Relaxed crystal structures

Sc4Ga2O (I4/mmm), relaxed in PBEsol:
{"group": "I4/mmm", "cell": {"a": 4.175, "c": 14.454}, "sites": [["Sc", "4c", 0, 0.5, 0], ["Sc", "4e", 0, 0, 0.1681], ["Ga", "4e", 0, 0, 0.3626], ["O", "2a", 0, 0, 0]]}
